Relaxed structures from a DFT study of these cases:
- bis(acetylacetonato)dioxomolybdenum adsorbed on amorphous Si3N4 with 4.3 NH2 and 4.3 NH per nm²
- the reaction N-H* + MoO2(acac)2 → N-MoO2(acac)* + Hacac (MoO2(acac)2 = bis(acetylacetonato)dioxomolybdenum) on amorphous Si3N4 with 4.3 NH2 and 4.3 NH per nm²
- the reaction N-H* + MoO2(acac)2 → N-MoO(OH)(acac)2* (MoO2(acac)2 = bis(acetylacetonato)dioxomolybdenum) on amorphous Si3N4 with 4.3 NH2 and 4.3 NH per nm²

They can include metastable forms and reference structures, such as a clean host or a free molecule. Learned potentials proposed many of the starting structures, and made any amorphous part.

A slab (H56N92Si62), relaxed in r2SCAN+rVV10 with the first 78 atoms held:
210
Lattice="14.8504 0 0 -0.2059 15.6823 0 0 0 32.5" pbc="T T F"
H 13.02 4.703 6
H 5.492 12.544 6
H 11.577 2.737 6.169
H 2.224 5.796 6.18
H 4.048 10.578 6.169
H 9.546 13.637 6.18
H 4.895 0.087 6.398
H 6.408 2.757 6.418
H 12.217 7.928 6.398
H 13.73 10.598 6.418
H 0.223 4.558 6.589
H 7.545 12.399 6.589
H 4.157 3.87 6.727
H 11.479 11.711 6.727
H 0.017 7.137 6.786
H 7.34 14.978 6.786
Si 12.192 3.86 6.898
Si 4.664 11.701 6.898
H 9.923 7.277 7.009
H 2.395 15.118 7.009
H 13.265 0.943 7.178
H 5.736 8.784 7.178
N 12.342 7.451 7.282
N 4.814 15.292 7.282
H 1.965 1.413 7.474
N 8.97 2.868 7.483
N 0.587 4.529 7.536
Si 2.178 5.07 7.478
H 9.287 9.254 7.474
N 1.441 10.709 7.483
N 7.909 12.37 7.536
Si 9.501 12.911 7.478
N 3.631 4.099 7.553
H 8.647 6.42 7.608
H 5.314 6.986 7.606
N 10.953 11.94 7.553
H 1.118 14.262 7.608
H 12.636 14.827 7.606
Si 7.124 2.7 7.714
N 10.98 4.927 7.706
Si 14.446 10.541 7.714
N 3.452 12.768 7.706
N 5.484 6.014 7.828
N 12.807 13.855 7.828
Si 10.975 6.671 7.867
Si 13.918 7.426 7.882
Si 3.447 14.512 7.867
Si 6.389 15.267 7.882
N 8.33 5.551 8.019
N 0.802 13.392 8.019
N 13.073 3.293 8.276
N 5.545 11.134 8.276
N 2.119 1.667 8.433
Si 9.514 4.366 8.401
N 9.441 9.508 8.433
Si 1.986 12.207 8.401
N 6.909 1.189 8.522
Si 13.011 1.568 8.501
N 14.232 9.03 8.522
Si 5.483 9.41 8.501
Si 4.238 5.205 8.708
Si 11.56 13.046 8.708
Si 14.318 4.451 8.774
Si 6.811 5.541 8.783
N 2.79 6.118 8.84
Si 6.79 12.292 8.774
Si 14.133 13.382 8.783
N 10.112 13.959 8.84
Si 9.845 1.893 8.914
N 6.641 3.792 8.904
Si 2.317 9.734 8.914
N 13.964 11.633 8.904
N 11.346 1.037 8.985
N 3.818 8.878 8.985
N 14.023 6.166 9.137
N 6.495 14.007 9.137
N 10.729 7.092 9.543
N 3.201 14.934 9.543
Si 3.138 1.026 9.628
N 14.388 1.167 9.56
Si 0.962 2.193 9.615
Si 10.462 8.868 9.627
N 6.859 9.01 9.56
Si 8.285 10.035 9.616
N 9.863 3.388 9.786
Si 2.902 7.545 9.837
N 2.334 11.232 9.787
Si 10.225 15.387 9.838
N 9.027 0.707 9.889
N 1.5 8.55 9.89
N 4.622 1.684 9.998
Si 5.542 3.096 10.039
N 0.447 3.79 9.996
N 11.946 9.524 10
Si 12.866 10.937 10.04
N 7.772 11.632 9.996
Si 7.383 1.084 10.217
Si 14.705 8.926 10.217
N 4.677 4.535 10.343
N 6.419 6.387 10.316
N 12 12.375 10.344
N 13.744 14.225 10.317
N 2.148 1.867 10.807
Si 13.799 6.344 10.823
N 9.473 9.708 10.808
Si 6.27 14.185 10.823
Si 14.513 0.032 10.898
Si 6.985 7.874 10.897
N 6.787 2.483 11.094
Si 11.018 6.258 11.097
N 14.114 10.325 11.094
Si 3.494 14.101 11.101
N 6.357 0.112 11.253
N 12.508 5.33 11.279
N 13.682 7.953 11.255
N 4.98 13.166 11.269
Si 10.182 3.417 11.45
Si 2.658 11.258 11.449
Si 5.721 5.37 11.51
N 3.517 7.371 11.458
Si 13.043 13.21 11.511
N 10.841 15.211 11.458
Si 4.928 1.015 11.614
Si 0.701 4.338 11.621
N 0.391 5.973 11.593
N 8.424 7.313 11.62
Si 12.25 8.853 11.616
Si 8.029 12.183 11.619
N 7.716 13.817 11.591
N 0.898 15.151 11.619
N 9.943 5.096 11.737
N 11.711 2.662 11.827
N 4.183 10.505 11.834
N 2.425 12.936 11.76
N 11.08 7.665 12.149
N 3.547 15.514 12.141
N 2.306 4.33 12.24
N 9.632 12.171 12.241
N 13.688 0.745 12.265
Si 11.938 0.949 12.275
Si 2.691 2.664 12.26
N 6.161 8.588 12.266
Si 4.411 8.79 12.274
Si 10.014 10.504 12.263
Si 12.727 3.978 12.398
N 7.161 4.754 12.375
Si 8.519 5.782 12.42
Si 5.212 11.825 12.398
N 14.486 12.594 12.38
Si 0.99 13.625 12.427
N 9.08 2.644 12.507
Si 7.446 3.07 12.539
Si 3.103 5.924 12.536
H 0.544 6.46 12.471
N 1.558 10.489 12.512
Si -0.079 10.91 12.54
Si 10.426 13.766 12.542
H 7.856 14.307 12.468
N 4.34 2.338 12.583
N 14.395 3.462 12.582
N 11.664 10.176 12.585
N 6.874 11.305 12.579
Si 2.144 0.119 12.841
Si 9.465 7.953 12.846
N 4.753 5.663 12.899
N 12.077 13.504 12.899
Si 14.694 1.879 13.226
Si 7.169 9.723 13.223
H 1.971 9.904 13.229
N 1.621 1.705 13.316
H 9.502 2.1 13.25
N 8.945 9.541 13.318
H 4.798 2.601 13.449
H 12.119 10.423 13.457
H 5.08 5.163 13.713
H 12.407 13.021 13.722
N 2.122 6.487 13.823
N 9.463 14.322 13.839
N 11.332 0.938 13.906
N 12.181 4.51 13.947
N 9.009 6.627 13.878
N 3.813 8.762 13.912
N 1.47 14.483 13.88
N 6.744 2.507 14.03
H 11.867 5.466 14.024
N 14.08 10.34 14.033
N 4.792 12.418 13.959
H 3.876 12.827 14.075
H 6.827 1.516 14.226
H 2.22 7.419 14.197
H 9.505 15.269 14.182
H 14.244 9.366 14.255
H 11.601 0.122 14.443
H 11.674 1.754 14.405
H 1.698 5.821 14.448
H 4.095 7.928 14.416
H 4.214 9.547 14.417
H 8.93 13.679 14.4
H 9.606 6.208 14.577
H 2.033 14.106 14.628
H 5.043 11.84 14.75
N 14.06 1.81 14.835
H 7.062 3.019 14.843
H 12.713 4.225 14.755
N 6.525 9.659 14.832
H 14.34 10.898 14.837
H 13.858 0.868 15.148
H 6.406 8.711 15.171
H 14.689 2.227 15.511
H 7.121 10.142 15.495
